Relaxed point defects in Fe5Pd (Cmmm)

Each is one defect in a periodic cell, named by the atoms that it adds and removes. Nearby atoms may have rearranged, and its site needn't be the most stable one. Unless it was free, the lattice is the bulk crystal's, which may come from another functional.

One Fe vacancy (Fe49Pd10, net moment 143.3 μB), relaxed in r2SCAN:
59
Lattice="-7.4324 -6.1465 0 -14.8649 0 0 5.946 0 -8.2234" pbc="T T T"
Fe -11.89 -4.079 -8.216
Fe -0.01 -4.105 -8.222
Fe -4.457 -2.068 -8.216
Fe -7.442 -2.041 -8.222
Fe -5.918 0 -8.189
Fe -0.02 0 -8.22
Pd -7.535 0 -6.269
Fe -13.386 -4.063 -6.174
Fe -10.396 -4.033 -6.161
Fe -7.429 -4.027 -6.172
Fe -4.459 -4.033 -6.175
Fe -1.5 -4.038 -6.151
Fe -11.891 -2.114 -6.175
Fe -8.933 -2.109 -6.151
Fe -5.953 -2.084 -6.174
Fe -2.964 -2.114 -6.161
Fe 0.004 -2.119 -6.172
Pd -1.478 0 -6.153
Pd 1.487 0 -6.172
Pd 4.465 0 -6.228
Pd -4.4 0 -6.142
Fe -6.002 0 -4.198
Fe -14.875 -4.083 -4.123
Fe -11.892 -4.087 -4.112
Fe -8.909 -4.083 -4.1
Fe -5.935 -4.071 -4.117
Fe -2.984 -4.071 -4.107
Fe -13.367 -2.076 -4.117
Fe -10.416 -2.076 -4.107
Fe -7.443 -2.063 -4.123
Fe -4.459 -2.059 -4.112
Fe -1.476 -2.063 -4.1
Fe -8.942 0 -4.134
Fe 0.023 0 -4.09
Fe 2.973 0 -4.112
Fe -2.917 0 -4.025
Fe -16.355 -4.027 -2.051
Fe -13.388 -4.033 -2.062
Fe -7.418 -4.038 -2.073
Fe -14.851 -2.109 -2.073
Fe -8.923 -2.119 -2.051
Fe -5.955 -2.114 -2.062
Pd -10.406 0 -2.051
Pd -7.441 0 -2.071
Pd -4.519 0 -2.081
Fe -10.398 -4.063 -2.05
Fe -4.46 -4.033 -2.048
Fe -11.893 -2.114 -2.048
Fe -2.965 -2.084 -2.05
Pd -13.384 0 -1.995
Pd -1.384 0 -1.954
Fe -14.865 -4.051 0
Fe -11.894 -4.079 -0.007
Fe -8.909 -4.105 -0.001
Fe -7.432 -2.096 0
Fe -4.462 -2.068 -0.007
Fe -16.342 -2.041 -0.001
Fe -8.899 0 -0.003
Fe -3.001 0 -0.035

One Pd vacancy (Fe50Pd9, net moment 146.3 μB), relaxed in r2SCAN:
59
Lattice="-7.4324 -6.1465 0 -14.8649 0 0 5.946 0 -8.2234" pbc="T T T"
Fe -11.893 -4.081 -8.205
Fe -2.965 -4.088 -8.206
Fe -10.397 -2.059 -8.206
Fe -4.461 -2.066 -8.205
Fe -8.784 0 -8.053
Fe -6.019 0 -8.084
Fe -13.45 -4.141 -6.166
Fe -1.415 -4.141 -6.169
Fe -10.376 -4.009 -6.162
Fe -7.432 -4.017 -6.168
Fe -4.489 -4.009 -6.173
Fe -11.921 -2.138 -6.173
Fe -2.944 -2.138 -6.162
Fe 0 -2.129 -6.168
Fe -8.847 -2.006 -6.169
Fe -6.018 -2.006 -6.166
Pd -4.381 0 -6.151
Pd -1.476 0 -6.156
Pd 1.476 0 -6.179
Pd 4.381 0 -6.184
Fe -8.846 0 -4.251
Fe -6.081 0 -4.282
Fe -14.878 -4.057 -4.097
Fe -11.9 -4.088 -4.129
Fe -8.912 -4.085 -4.104
Fe -5.941 -4.077 -4.112
Fe -2.972 -4.081 -4.13
Fe -13.374 -2.069 -4.112
Fe -10.404 -2.066 -4.13
Fe -7.446 -2.09 -4.097
Fe -4.468 -2.059 -4.129
Fe -1.479 -2.062 -4.104
Fe -2.94 0 -4.054
Fe 0.024 0 -4.096
Fe 2.96 0 -4.097
Fe -10.405 -4.06 -2.056
Fe -16.367 -4.029 -2.052
Fe -13.386 -4.037 -2.068
Fe -4.444 -4.029 -2.059
Fe -11.877 -2.117 -2.059
Fe -8.934 -2.117 -2.052
Fe -5.954 -2.109 -2.068
Fe -2.973 -2.086 -2.056
Pd -10.405 0 -2.056
Pd -7.457 0 -2.096
Pd -4.538 0 -2.116
Fe -7.425 -4.037 -2.044
Fe -14.857 -2.109 -2.044
Pd -13.354 0 -2.016
Pd -1.408 0 -1.996
Fe -3.006 0 -0.058
Fe -14.869 -4.077 0
Fe -11.899 -4.085 -0.008
Fe -5.933 -4.057 -0.014
Fe -13.365 -2.09 -0.014
Fe -7.437 -2.069 0
Fe -4.467 -2.062 -0.008
Fe -8.906 0 -0.015
Fe -5.97 0 -0.016
